Relaxed structures from a DFT study of cyclo[C(CHCH2)CCCHCH] adsorbed on Si-terminated NiSi2(111)

They can include metastable forms and reference structures, such as a clean host or a free molecule. Learned potentials proposed many of the starting structures, and made any amorphous part.

A slab (C7H5Ni36Si72), relaxed in rev-vdW-DF2 with the first 54 atoms held:
120
Lattice="11.5344 0 0 -5.7672 9.9891 0 0 0 27.5" pbc="T T F"
Si 0 2.22 6
Si 3.845 2.22 6
Si 7.69 2.22 6
Si -1.922 5.55 6
Si 1.922 5.55 6
Si 5.767 5.55 6
Si -3.845 8.879 6
Si 0 8.879 6
Si 3.845 8.879 6
Ni 1.922 1.11 6.785
Ni 5.767 1.11 6.785
Ni 9.612 1.11 6.785
Ni 0 4.44 6.785
Ni 3.845 4.44 6.785
Ni 7.69 4.44 6.785
Ni -1.922 7.769 6.785
Ni 1.922 7.769 6.785
Ni 5.767 7.769 6.785
Si 0 0 7.57
Si 3.845 0 7.57
Si 7.69 0 7.57
Si -1.922 3.33 7.57
Si 1.922 3.33 7.57
Si 5.767 3.33 7.57
Si -3.845 6.659 7.57
Si 0 6.659 7.57
Si 3.845 6.659 7.57
Si 1.922 1.11 9.139
Si 5.767 1.11 9.139
Si 9.612 1.11 9.139
Si 0 4.44 9.139
Si 3.845 4.44 9.139
Si 7.69 4.44 9.139
Si -1.922 7.769 9.139
Si 1.922 7.769 9.139
Si 5.767 7.769 9.139
Ni 0 0 9.924
Ni 3.845 0 9.924
Ni 7.69 0 9.924
Ni -1.922 3.33 9.924
Ni 1.922 3.33 9.924
Ni 5.767 3.33 9.924
Ni -3.845 6.659 9.924
Ni 0 6.659 9.924
Ni 3.845 6.659 9.924
Si 0 2.22 10.709
Si 3.845 2.22 10.709
Si 7.69 2.22 10.709
Si -1.922 5.55 10.709
Si 1.922 5.55 10.709
Si 5.767 5.55 10.709
Si -3.845 8.879 10.709
Si 0 8.879 10.709
Si 3.845 8.879 10.709
Si -1.886 3.319 12.281
Si 1.949 3.325 12.279
Si 5.807 3.317 12.273
Si -3.808 6.646 12.271
Si 0.033 6.643 12.277
Si 3.87 6.635 12.281
Si -5.733 9.972 12.279
Si -1.886 9.986 12.269
Si 1.956 9.966 12.28
Ni -3.801 8.875 13.043
Ni 0.031 8.865 13.046
Ni 0.039 2.204 13.069
Ni 3.88 2.222 13.06
Ni 7.729 2.196 13.066
Ni -1.888 5.536 13.055
Ni 1.95 5.536 13.081
Ni 5.806 5.527 13.057
Ni 3.881 8.848 13.059
Si 5.794 1.098 13.841
Si 9.661 1.082 13.819
Si 5.821 7.747 13.825
Si -1.884 7.753 13.845
Si 1.968 1.098 13.851
Si 0.031 4.424 13.877
Si 3.878 4.441 13.876
Si 7.731 4.422 13.857
Si 1.955 7.756 13.865
Si 3.889 2.236 15.44
Si 7.753 2.201 15.432
Si -1.875 5.576 15.442
Si -3.757 8.851 15.419
Si 0.01 8.857 15.422
Si 0.062 2.21 15.459
Si 1.933 5.545 15.498
Si 5.841 5.511 15.451
Si 3.895 8.808 15.457
Ni 9.701 1.032 16.075
Ni 1.999 1.096 16.15
Ni 5.802 1.122 16.142
Ni 5.861 7.726 16.102
Ni 0.001 4.412 16.194
Ni 7.762 4.399 16.173
Ni 3.88 4.451 16.18
Ni -1.871 7.764 16.168
Ni 1.945 7.791 16.16
Si 7.68 0.053 16.891
Si 1.966 3.315 16.925
Si 5.808 3.333 16.911
Si -3.779 6.629 16.917
Si 0.048 6.651 16.948
Si -5.626 9.905 16.905
Si -1.857 9.983 16.89
Si -1.903 3.298 16.964
Si 3.941 6.667 16.974
C 8.95 0.646 18.148
C 9.736 1.878 18.216
C 3.965 9.573 18.77
C -0.572 1.553 18.865
C 4.134 7.022 18.939
H 2.356 8.245 18.947
C 11.086 0.128 18.983
C 3.45 8.304 18.959
H 0.238 2.259 19.052
H 5.21 7.027 19.151
H 3.612 6.215 19.471
H -5.466 9.623 19.608

A slab (C7H5Ni36Si72), relaxed in rev-vdW-DF2 with the first 54 atoms held:
120
Lattice="11.5344 0 0 -5.7672 9.9891 0 0 0 27.5" pbc="T T F"
Si 0 2.22 6
Si 3.845 2.22 6
Si 7.69 2.22 6
Si -1.922 5.55 6
Si 1.922 5.55 6
Si 5.767 5.55 6
Si -3.845 8.879 6
Si 0 8.879 6
Si 3.845 8.879 6
Ni 1.922 1.11 6.785
Ni 5.767 1.11 6.785
Ni 9.612 1.11 6.785
Ni 0 4.44 6.785
Ni 3.845 4.44 6.785
Ni 7.69 4.44 6.785
Ni -1.922 7.769 6.785
Ni 1.922 7.769 6.785
Ni 5.767 7.769 6.785
Si 0 0 7.57
Si 3.845 0 7.57
Si 7.69 0 7.57
Si -1.922 3.33 7.57
Si 1.922 3.33 7.57
Si 5.767 3.33 7.57
Si -3.845 6.659 7.57
Si 0 6.659 7.57
Si 3.845 6.659 7.57
Si 1.922 1.11 9.139
Si 5.767 1.11 9.139
Si 9.612 1.11 9.139
Si 0 4.44 9.139
Si 3.845 4.44 9.139
Si 7.69 4.44 9.139
Si -1.922 7.769 9.139
Si 1.922 7.769 9.139
Si 5.767 7.769 9.139
Ni 0 0 9.924
Ni 3.845 0 9.924
Ni 7.69 0 9.924
Ni -1.922 3.33 9.924
Ni 1.922 3.33 9.924
Ni 5.767 3.33 9.924
Ni -3.845 6.659 9.924
Ni 0 6.659 9.924
Ni 3.845 6.659 9.924
Si 0 2.22 10.709
Si 3.845 2.22 10.709
Si 7.69 2.22 10.709
Si -1.922 5.55 10.709
Si 1.922 5.55 10.709
Si 5.767 5.55 10.709
Si -3.845 8.879 10.709
Si 0 8.879 10.709
Si 3.845 8.879 10.709
Si -1.889 3.315 12.273
Si 1.963 3.309 12.28
Si 5.784 3.307 12.276
Si -3.82 6.64 12.27
Si 0.046 6.63 12.263
Si 3.879 6.657 12.28
Si -5.731 9.979 12.281
Si -1.893 9.964 12.275
Si 1.95 9.977 12.274
Ni -1.883 5.534 13.043
Ni 0.037 8.839 13.033
Ni 0.036 2.211 13.068
Ni 3.871 2.184 13.082
Ni 7.716 2.213 13.053
Ni 1.977 5.532 13.076
Ni 5.789 5.527 13.054
Ni -3.811 8.853 13.054
Ni 3.873 8.889 13.086
Si 5.806 1.069 13.823
Si 7.72 4.435 13.831
Si -1.883 7.749 13.842
Si 5.797 7.747 13.844
Si 1.949 1.076 13.879
Si 9.647 1.123 13.863
Si 0.047 4.432 13.851
Si 3.894 4.397 13.887
Si 1.964 7.748 13.868
Si 7.694 2.208 15.428
Si -1.861 5.534 15.399
Si -3.757 8.807 15.436
Si 0.024 8.789 15.4
Si 3.893 2.131 15.498
Si 0.092 2.214 15.452
Si 2.038 5.526 15.463
Si 5.807 5.533 15.453
Si 3.894 8.905 15.454
Ni 5.84 0.99 16.094
Ni 9.656 1.222 16.149
Ni 7.722 4.434 16.126
Ni 5.801 7.75 16.143
Ni 1.934 1.016 16.197
Ni 0.112 4.45 16.152
Ni 3.936 4.359 16.199
Ni -1.865 7.695 16.164
Ni 2.012 7.762 16.188
Si -1.859 3.465 16.832
Si 1.996 3.266 16.934
Si -3.817 6.634 16.906
Si 3.918 6.595 16.928
Si 0.087 6.659 16.884
Si -1.863 9.92 16.927
Si 5.753 9.902 16.941
Si 5.877 3.214 16.965
Si 1.987 9.954 16.966
C 10.371 0.646 18.242
C 8.924 0.831 18.173
H 5.709 1.632 18.838
C 6.108 2.654 18.874
C 8.622 1.984 19.073
C -0.635 1.595 19.205
C 7.495 2.739 19.327
H 0.421 1.674 19.461
H 5.448 3.295 19.476
C 9.889 2.382 19.674
H 7.709 3.623 19.939
H -1.558 3.196 20.394
